Relaxed structures from a DFT study of a free-standing (111) film of 5 cation layers cut from non-polar orthorhombic (Pbcn) HfO2; indexed on a 4.9 × 5.7 × 5.2 Å cell, with 2 H2O taken up on each face per 48 Å² cell

They can include metastable forms, forms that only their symmetry keeps from distorting, and reference structures, such as a clean host or a free molecule. Many lattices were held, and may come from another functional. Learned potentials proposed many of the starting structures, and made any amorphous part.

A film (8 H, 20 Hf and 44 O atoms), relaxed in r2SCAN+rVV10:
72
Lattice="7.1478 0 0 -3.3584 6.7313 0 0 0 30.6" pbc="T T F"
H 1.951 3.799 7.017
O 0.999 3.963 7.201
H 5.261 2.059 7.511
H 0.909 4.917 7.516
H 3.012 2.188 7.555
O 3.576 2.99 7.552
O 6.007 1.621 7.967
O 1.597 1.314 8.319
O 0.601 6.189 8.457
Hf 0.399 2.775 8.964
O 3.786 5.718 9.031
O -1.225 4.153 9.137
Hf -1.31 6.295 9.104
Hf 5.529 0.199 9.427
Hf 3.937 3.636 9.428
O 1.897 3.749 9.971
O 4.16 1.723 10.173
O -0.201 1.526 10.48
O -1.117 6.485 11.054
O 1.714 6.27 11.344
O 4.018 4.232 11.521
Hf 2.002 4.377 12.026
Hf 3.694 1.046 12.051
O -0.007 3.856 12.142
O 2.096 2.258 12.396
Hf 0.098 1.721 12.478
Hf -1.582 5.08 12.532
O 5.251 1.893 13.023
O -3.002 6.565 13.196
O -0.17 6.373 13.507
O 2.265 4.591 14.047
O -2.067 4.4 14.409
O 0.2 2.344 14.554
Hf 5.357 2.501 15.093
Hf 3.65 5.876 15.093
O 3.35 1.97 15.164
O 5.436 0.38 15.437
Hf 1.778 3.206 15.508
Hf 0.071 6.58 15.508
O 1.438 0.006 16.047
O 0.347 4.682 16.192
O 3.163 4.491 16.553
O 5.598 2.709 17.094
O 1.282 2.517 17.405
O 3.535 0.458 17.578
Hf 1.54 0.63 18.123
Hf -0.139 4.002 18.069
O 6.69 0.091 18.204
O -1.714 5.226 18.459
Hf 5.092 1.303 18.55
Hf 3.425 4.703 18.574
O 1.409 4.849 19.081
O 3.714 2.811 19.257
O -0.603 2.595 19.547
O 1.84 0.824 20.121
O 4.626 0.627 20.428
O 3.531 5.332 20.63
Hf 3.257 2.151 21.173
Hf 1.491 5.445 21.173
Hf -0.41 2.784 21.497
O -0.495 4.927 21.463
O 1.641 3.362 21.57
Hf -2.118 6.305 21.636
O 4.828 2.891 22.144
O 0.042 1.034 22.282
O 2.779 0.728 22.634
H 5.775 0.161 23.046
O 1.853 6.09 23.049
H 3.526 0.29 23.09
H 4.519 4.163 23.084
O 4.429 5.117 23.399
H 3.477 5.281 23.583

A film (8 H, 20 Hf and 44 O atoms), relaxed in r2SCAN+rVV10:
72
Lattice="7.1478 0 0 -3.3584 6.7313 0 0 0 30.6" pbc="T T F"
H 2.905 3.413 7.006
O 0.903 3.768 7.169
H 0.838 4.734 7.177
H 5.283 2.006 7.417
O 3.574 2.986 7.569
H 2.417 1.738 7.826
O 5.973 1.645 7.999
O 1.632 1.312 8.257
O 0.54 6.214 8.545
Hf 0.334 2.931 8.874
O 3.767 5.719 9.028
Hf -1.335 6.25 9.184
O -1.267 4.168 9.266
Hf 5.516 0.213 9.447
Hf 3.868 3.624 9.461
O 1.865 3.75 9.986
O 4.144 1.74 10.212
O -0.154 1.498 10.428
O -1.133 6.494 11.107
O 1.708 6.283 11.367
O 3.985 4.259 11.534
Hf 3.687 1.049 12.093
O -0.026 3.846 12.146
Hf 1.973 4.387 12.054
Hf 0.095 1.705 12.427
O 2.088 2.266 12.408
Hf -1.602 5.064 12.562
O 5.26 1.901 13.021
O -3.005 6.568 13.213
O -0.17 6.354 13.526
O 2.258 4.594 14.063
O -2.077 4.394 14.431
O 0.205 2.339 14.551
Hf 5.375 2.492 15.1
Hf 3.649 5.878 15.11
O 3.356 1.966 15.157
O 5.435 0.379 15.451
Hf 1.777 3.193 15.511
Hf 0.071 6.577 15.526
O 1.439 0.006 16.06
O 0.345 4.676 16.2
O 3.159 4.488 16.565
O 5.6 2.705 17.103
O 1.283 2.513 17.413
O 3.535 0.457 17.591
Hf 1.54 0.628 18.137
Hf -0.137 3.999 18.077
O 6.69 0.089 18.214
O -1.712 5.223 18.467
Hf 5.094 1.303 18.562
Hf 3.426 4.7 18.582
O 1.41 4.846 19.091
O 3.716 2.808 19.268
O -0.6 2.592 19.557
O 1.841 0.821 20.133
O 4.628 0.625 20.439
O 3.532 5.33 20.64
Hf 3.259 2.148 21.185
Hf 1.493 5.442 21.182
Hf -0.408 2.782 21.507
O -0.494 4.924 21.474
O 1.643 3.36 21.581
Hf -2.117 6.302 21.648
O 4.829 2.889 22.154
O 0.043 1.032 22.293
O 2.781 0.725 22.645
H 5.776 0.159 23.057
H 3.527 0.287 23.101
H 4.52 4.16 23.095
O 1.854 6.088 23.059
O 4.43 5.114 23.411
H 3.477 5.278 23.594

A film (8 H, 20 Hf and 44 O atoms), relaxed in r2SCAN+rVV10:
72
Lattice="7.1478 0 0 -3.3584 6.7313 0 0 0 30.8" pbc="T T F"
H 1.699 3.892 6.988
O 0.875 4.015 7.473
H 3.033 2.218 7.721
H 5.234 2.073 7.773
O 3.675 2.95 7.789
H 0.786 5.366 8.082
O 6.003 1.632 8.208
O 1.605 1.311 8.541
O 0.607 6.202 8.675
Hf 0.425 2.844 9.072
O 3.782 5.728 9.288
O -1.234 4.182 9.4
Hf -1.365 6.312 9.37
Hf 5.597 0.27 9.721
Hf 3.93 3.622 9.654
O 1.903 3.745 10.204
O 4.138 1.701 10.405
O -0.187 1.534 10.7
O -1.132 6.497 11.305
O 1.711 6.275 11.585
O 4.018 4.22 11.758
Hf 3.686 1.047 12.304
Hf 2.001 4.372 12.25
O -0.007 3.857 12.383
O 2.094 2.261 12.64
Hf 0.099 1.724 12.699
Hf -1.588 5.069 12.77
O 5.252 1.896 13.251
O -3.004 6.566 13.425
O -0.174 6.369 13.743
O 2.264 4.592 14.275
O -2.07 4.399 14.645
O 0.198 2.341 14.786
Hf 5.359 2.5 15.326
Hf 3.646 5.878 15.321
O 3.35 1.97 15.39
O 5.433 0.381 15.669
Hf 1.776 3.206 15.734
Hf 0.067 6.58 15.744
O 1.435 0.007 16.278
O 0.344 4.681 16.421
O 3.16 4.492 16.783
O 5.595 2.71 17.326
O 1.281 2.518 17.633
O 3.532 0.459 17.81
Hf -0.139 4.003 18.299
O 6.688 0.093 18.434
Hf 1.537 0.632 18.353
O -1.714 5.227 18.688
Hf 5.09 1.304 18.782
Hf 3.425 4.704 18.802
O 1.408 4.852 19.309
O 3.713 2.812 19.487
O -0.603 2.596 19.776
O 1.838 0.825 20.35
O 4.624 0.629 20.658
O 3.53 5.334 20.858
Hf 3.255 2.152 21.403
Hf 1.49 5.446 21.4
Hf -0.412 2.786 21.726
O -0.496 4.929 21.69
O 1.64 3.364 21.798
Hf -2.119 6.307 21.865
O 4.826 2.893 22.372
O 0.04 1.036 22.51
O 2.777 0.73 22.864
H 5.774 0.163 23.272
H 3.524 0.292 23.319
H 4.518 4.165 23.313
O 1.851 6.093 23.276
O 4.428 5.119 23.628
H 3.476 5.283 23.812

A film (8 H, 20 Hf and 44 O atoms), relaxed in r2SCAN+rVV10:
72
Lattice="7.1478 0 0 -3.3584 6.7313 0 0 0 30.6" pbc="T T F"
H 2.902 3.419 6.995
O 0.899 3.775 7.157
H 0.834 4.741 7.165
H 5.278 2.015 7.406
O 3.57 2.992 7.559
H 2.412 1.745 7.815
O 5.969 1.653 7.987
O 1.627 1.319 8.246
O 0.534 6.221 8.534
Hf 0.329 2.939 8.863
O 3.761 5.726 9.016
Hf -1.341 6.258 9.174
O -1.272 4.175 9.255
Hf 5.51 0.22 9.434
Hf 3.863 3.632 9.451
O 1.86 3.757 9.976
O 4.14 1.748 10.201
O -0.158 1.505 10.415
O -1.139 6.502 11.097
O 1.703 6.291 11.355
O 3.981 4.267 11.523
Hf 1.969 4.396 12.045
Hf 3.683 1.055 12.081
O -0.031 3.853 12.136
Hf 0.093 1.712 12.412
O 2.085 2.273 12.398
Hf -1.607 5.072 12.553
O 5.257 1.907 13.008
O -3.009 6.576 13.205
O -0.174 6.362 13.516
O 2.26 4.601 14.051
O -2.078 4.405 14.422
O 0.202 2.342 14.537
O 3.355 1.97 15.142
Hf 5.373 2.499 15.081
Hf 3.646 5.895 15.106
O 5.426 0.387 15.458
Hf 1.777 3.194 15.494
Hf 0.05 6.589 15.518
O 1.431 0.015 16.062
O 0.353 4.684 16.178
O 3.163 4.488 16.548
O 5.597 2.726 17.083
O 1.285 2.512 17.395
O 3.524 0.45 17.591
Hf -0.118 4.016 18.048
O 6.697 0.083 18.202
Hf 1.541 0.646 18.187
Hf 5.099 1.301 18.518
O -1.694 5.235 18.464
Hf 3.454 4.692 18.554
O 1.442 4.821 19.077
O 3.72 2.797 19.245
O -0.585 2.585 19.503
O 1.792 0.852 20.185
O 4.642 0.608 20.398
O 3.564 5.33 20.625
Hf 1.56 5.456 21.15
Hf 3.272 2.136 21.165
O -0.452 4.911 21.344
Hf -0.383 2.828 21.426
O 1.663 3.361 21.585
Hf -2.053 6.148 21.737
O 4.891 2.865 22.066
O 0.008 1.037 22.355
O 2.814 0.702 22.611
H 6.371 0.611 22.787
O 1.854 6.095 23.042
H 3.505 0.341 23.194
H 4.592 4.345 23.435
O -2.622 5.311 23.443
H 2.521 5.667 23.605

A film (8 H, 20 Hf and 44 O atoms), relaxed in r2SCAN+rVV10:
72
Lattice="7.1478 0 0 -3.3584 6.7313 0 0 0 30.8" pbc="T T F"
H 2.906 3.407 6.975
O 0.903 3.762 7.136
H 0.839 4.728 7.143
H 5.284 2.002 7.386
O 3.575 2.981 7.539
H 2.418 1.733 7.794
O 5.974 1.64 7.968
O 1.632 1.306 8.225
O 0.541 6.208 8.514
Hf 0.335 2.926 8.843
O 3.768 5.714 8.996
O -1.266 4.163 9.235
Hf -1.333 6.246 9.152
Hf 5.517 0.208 9.415
Hf 3.869 3.62 9.43
O 1.865 3.745 9.955
O 4.145 1.735 10.18
O -0.153 1.493 10.396
O -1.134 6.49 11.076
O 1.708 6.278 11.335
O 3.985 4.254 11.503
Hf 1.973 4.383 12.025
Hf 3.688 1.045 12.06
O -0.027 3.842 12.115
Hf 0.097 1.699 12.395
O 2.089 2.261 12.376
Hf -1.603 5.06 12.531
O 5.261 1.896 12.989
O -3.006 6.563 13.184
O -0.169 6.35 13.494
O 2.26 4.588 14.033
O -2.076 4.391 14.401
O 0.208 2.335 14.519
O 3.358 1.962 15.126
Hf 5.378 2.488 15.064
Hf 3.648 5.873 15.083
O 5.434 0.375 15.425
Hf 1.78 3.187 15.484
Hf 0.067 6.575 15.493
O 1.438 0.005 16.029
O 0.346 4.673 16.164
O 3.156 4.484 16.538
O 5.601 2.704 17.068
O 1.283 2.507 17.384
O 3.532 0.449 17.564
Hf -0.133 4.006 18.039
Hf 1.537 0.62 18.117
O 6.689 0.083 18.173
O -1.715 5.218 18.428
Hf 5.099 1.299 18.511
Hf 3.425 4.702 18.56
O 1.407 4.853 19.055
O 3.715 2.8 19.229
O -0.588 2.579 19.508
O 1.824 0.811 20.115
O 4.646 0.644 20.409
O 3.523 5.332 20.609
Hf 3.188 2.075 21.094
Hf 1.497 5.455 21.158
Hf -0.356 2.766 21.443
O -0.487 4.896 21.413
O 1.645 3.349 21.527
Hf -2.147 6.233 21.742
O 4.82 2.875 22.138
O 0.032 1.035 22.271
O 2.781 0.713 22.607
H 4.641 3.71 22.732
H 3.55 0.271 23.04
O 1.752 6.126 23.024
H 5.751 0.128 23.092
O 4.55 5.061 23.34
H 3.725 5.183 23.825

A film (8 H, 20 Hf and 44 O atoms), relaxed in r2SCAN+rVV10:
72
Lattice="7.1478 0 0 -3.3584 6.7313 0 0 0 31.1" pbc="T T F"
H 1.701 3.887 7.008
O 0.876 4.01 7.492
H 3.033 2.213 7.74
H 5.235 2.069 7.791
O 3.674 2.946 7.807
H 0.786 5.361 8.098
O 6.004 1.628 8.224
O 1.605 1.307 8.56
O 0.607 6.197 8.691
Hf 0.425 2.839 9.091
O 3.782 5.724 9.302
O -1.234 4.176 9.418
Hf -1.364 6.306 9.386
Hf 5.598 0.265 9.737
Hf 3.93 3.618 9.672
O 1.903 3.74 10.222
O 4.139 1.696 10.421
O -0.187 1.528 10.717
O -1.133 6.492 11.321
O 1.711 6.27 11.601
O 4.018 4.217 11.776
Hf 3.687 1.042 12.319
Hf 2 4.368 12.271
O -0.007 3.853 12.402
Hf 0.1 1.719 12.717
O 2.096 2.256 12.656
Hf -1.588 5.066 12.789
O 5.253 1.89 13.268
O -3.005 6.561 13.446
O -0.173 6.366 13.761
O 2.266 4.585 14.295
O -2.07 4.395 14.664
O 0.2 2.337 14.804
Hf 5.361 2.495 15.34
Hf 3.645 5.873 15.344
O 3.351 1.966 15.408
O 5.431 0.376 15.693
Hf 1.778 3.2 15.757
Hf 0.062 6.579 15.761
O 1.433 0.005 16.298
O 0.345 4.678 16.437
O 3.157 4.488 16.806
O 5.596 2.708 17.34
O 1.28 2.512 17.656
O 3.529 0.452 17.833
Hf -0.137 4.009 18.312
O 6.686 0.087 18.446
Hf 1.533 0.624 18.385
O -1.718 5.221 18.699
Hf 5.095 1.301 18.782
Hf 3.422 4.706 18.831
O 1.404 4.856 19.326
O 3.711 2.804 19.5
O -0.593 2.582 19.779
O 1.82 0.815 20.384
O 4.642 0.647 20.68
O 3.519 5.334 20.879
Hf 3.183 2.078 21.364
Hf 1.493 5.457 21.429
Hf -0.361 2.769 21.715
O -0.491 4.899 21.683
O 1.64 3.351 21.799
Hf -2.151 6.236 22.01
O 4.815 2.877 22.41
O 0.028 1.037 22.54
O 2.777 0.716 22.878
H 4.636 3.714 23.003
H 3.545 0.274 23.311
O 1.748 6.128 23.294
H 5.747 0.13 23.362
O 4.546 5.064 23.609
H 3.721 5.186 24.092
